Relaxed surfaces of LaRh2Ge2 (I4/mmm)

Miller indices refer to the conventional cell with roughly a = 4.2 Å, c = 10.5 Å. A slab's termination, or an adsorbate's site, needn't be the most stable one. Unless it was free, the lattice is the bulk crystal's, which may come from another functional.

A (001) slab with La beyond the crystal's formula (4 Ge, 3 La and 4 Rh atoms), relaxed in r2SCAN:
11
Lattice="4.1868 0 0 0 4.1868 0 0 0 26.3021" pbc="T T F"
La 0 0 8.15
Ge 2.093 2.093 9.106
Rh 2.093 0 10.466
Rh 0 2.093 10.466
Ge 0 0 11.829
La 2.093 2.093 13.151
Ge 0 0 14.473
Rh 2.093 0 15.836
Rh 0 2.093 15.836
Ge 2.093 2.093 17.196
La 0 0 18.152

A (001) slab with Ge2La2 beyond the crystal's formula (10 Ge, 6 La and 8 Rh atoms), relaxed in r2SCAN:
24
Lattice="5.921 0 0 0 5.921 0 0 0 29.0418" pbc="T T F"
Ge 0 0 8.107
La 2.961 0 9.236
La 0 2.961 9.236
Ge 2.961 2.961 10.467
Ge 0 0 10.569
Rh 1.494 1.494 11.87
Rh 4.427 1.494 11.87
Rh 1.494 4.427 11.87
Rh 4.427 4.427 11.87
Ge 2.961 0 13.134
Ge 0 2.961 13.134
La 0 0 14.521
La 2.961 2.961 14.521
Ge 2.961 0 15.908
Ge 0 2.961 15.908
Rh 1.494 1.494 17.172
Rh 4.427 1.494 17.172
Rh 1.494 4.427 17.172
Rh 4.427 4.427 17.172
Ge 0 0 18.473
Ge 2.961 2.961 18.575
La 2.961 0 19.805
La 0 2.961 19.805
Ge 0 0 20.935

A (001) slab (8 Ge, 4 La and 8 Rh atoms), relaxed in r2SCAN:
20
Lattice="5.921 0 0 0 5.921 0 0 0 26.3021" pbc="T T F"
La 0 0 8.275
Ge 2.961 0 9.161
Ge 0 2.961 9.161
Rh 1.503 1.503 10.494
Rh 4.418 1.503 10.494
Rh 1.503 4.418 10.494
Rh 4.418 4.418 10.494
Ge 0 0 11.694
Ge 2.961 2.961 11.864
La 2.961 0 13.151
La 0 2.961 13.151
Ge 2.961 2.961 14.438
Ge 0 0 14.608
Rh 1.503 1.503 15.808
Rh 4.418 1.503 15.808
Rh 1.503 4.418 15.808
Rh 4.418 4.418 15.808
Ge 2.961 0 17.141
Ge 0 2.961 17.141
La 0 0 18.027

A (001) slab with Ge2Rh2 beyond the crystal's formula (6 Ge, 2 La and 6 Rh atoms), relaxed in r2SCAN:
14
Lattice="4.1868 0 0 0 4.1868 0 0 0 28.8934" pbc="T T F"
Ge 0 0 7.943
Rh 2.093 0 9.175
Rh 0 2.093 9.175
Ge 2.093 2.093 10.391
La 0 0 11.809
Ge 2.093 2.093 13.148
Rh 2.093 0 14.447
Rh 0 2.093 14.447
Ge 0 0 15.746
La 2.093 2.093 17.084
Ge 0 0 18.503
Rh 2.093 0 19.718
Rh 0 2.093 19.718
Ge 2.093 2.093 20.95

A (001) slab with Ge6La beyond the crystal's formula (8 Ge, 2 La and 2 Rh atoms), relaxed in r2SCAN:
12
Lattice="4.1868 0 0 0 4.1868 0 0 0 26.3021" pbc="T T F"
Ge 2.093 0 7.585
Ge 0 2.093 7.585
Ge 0 0 9.241
La 2.093 2.093 10.46
Ge 0 0 11.878
Rh 2.093 0 13.151
Rh 0 2.093 13.151
Ge 2.093 2.093 14.424
La 0 0 15.842
Ge 2.093 2.093 17.061
Ge 2.093 0 18.717
Ge 0 2.093 18.717
